Relaxed crystal structures

Tm2GeI2 (R-3m), relaxed in vdW-DF-cx:
{"group": "R-3m", "cell": {"a": 4.122, "c": 31.155}, "sites": [["Tm", "6c", 0, 0, 0.3819], ["Ge", "3a", 0, 0, 0], ["I", "6c", 0, 0, 0.2213]]}

CsGeI3 (R3m), relaxed in vdW-DF-cx:
{"group": "R3m", "cell": {"a": 8.297, "c": 10.374}, "sites": [["Cs", "3a", 0, 0, 0], ["Ge", "3a", 0, 0, 0.4718], ["I", "9b", 0.1671, -0.1671, 0.3346]]}

GeI2 (P-3m1), relaxed in vdW-DF-cx:
{"group": "P-3m1", "cell": {"a": 4.198, "c": 6.846}, "sites": [["Ge", "1a", 0, 0, 0], ["I", "2d", "1/3", "2/3", 0.2568]]}

CsGe2I5 (Cmm2), relaxed in vdW-DF-cx:
{"group": "Cmm2", "cell": {"a": 5.9, "b": 17.624, "c": 5.999}, "sites": [["Cs", "2a", 0, 0, 0], ["Ge", "4e", 0, 0.3351, 0.4449], ["I", "2b", 0, 0.5, 0.5076], ["I", "4e", 0, 0.163, 0.4937], ["I", "4e", 0, 0.3392, 0.9953]]}

Ge5Te4I2 (Cm), relaxed in vdW-DF-cx:
{"group": "Cm", "cell": {"a": 7.347, "b": 4.191, "c": 20.548, "beta": 90.12}, "sites": [["Ge", "2a", 0.034, 0, 0], ["Te", "2a", 0.3401, 0, 0.0835], ["Te", "2a", 0.6736, 0, 0.9167], ["Ge", "2a", 0.6983, 0, 0.1665], ["Ge", "2a", 0.3646, 0, 0.8335], ["Te", "2a", 0.0033, 0, 0.2506], ["Te", "2a", 0.0037, 0, 0.7496], ["Ge", "2a", 0.3537, 0, 0.333], ["Ge", "2a", 0.6867, 0, 0.6671], ["I", "2a", 0.659, 0, 0.4194], ["I", "2a", 0.3296, 0, 0.5809]]}

Ge5Te4I2 (P-3m1), relaxed in vdW-DF-cx:
{"group": "P-3m1", "cell": {"a": 4.196, "c": 20.585}, "sites": [["Ge", "1a", 0, 0, 0], ["Te", "2d", "1/3", "2/3", 0.0832], ["Ge", "2d", "2/3", "1/3", 0.1668], ["Te", "2c", 0, 0, 0.2501], ["Ge", "2d", "1/3", "2/3", 0.3332], ["I", "2d", "2/3", "1/3", 0.4193]]}

Ge5Te4I2 (Cm), relaxed in optB88-vdW:
{"group": "Cm", "cell": {"a": 7.601, "b": 4.257, "c": 20.795, "beta": 90.35}, "sites": [["Ge", "2a", 0.038, 0, 0], ["Te", "2a", 0.3303, 0, 0.0839], ["Te", "2a", 0.6652, 0, 0.9168], ["Ge", "2a", 0.7008, 0, 0.1668], ["Ge", "2a", 0.3703, 0, 0.8333], ["Te", "2a", -0.0084, 0, 0.2514], ["Te", "2a", -0.0049, 0, 0.7492], ["Ge", "2a", 0.3529, 0, 0.3336], ["Ge", "2a", 0.6903, 0, 0.6666], ["I", "2a", 0.6433, 0, 0.4197], ["I", "2a", 0.3199, 0, 0.581]]}

Ge5Te4I2 (C2), relaxed in vdW-DF-cx:
{"group": "C2", "cell": {"a": 7.262, "b": 4.239, "c": 20.549, "beta": 90.01}, "sites": [["Ge", "2a", 0, 0.068, 0], ["Te", "4c", 0.3342, 0.0218, 0.0834], ["Ge", "4c", 0.6689, 0.0636, 0.1664], ["Te", "4c", 0.0021, 0.0157, 0.2505], ["Ge", "4c", 0.337, 0.044, 0.3329], ["I", "4c", 0.6711, -0.0008, 0.4192]]}
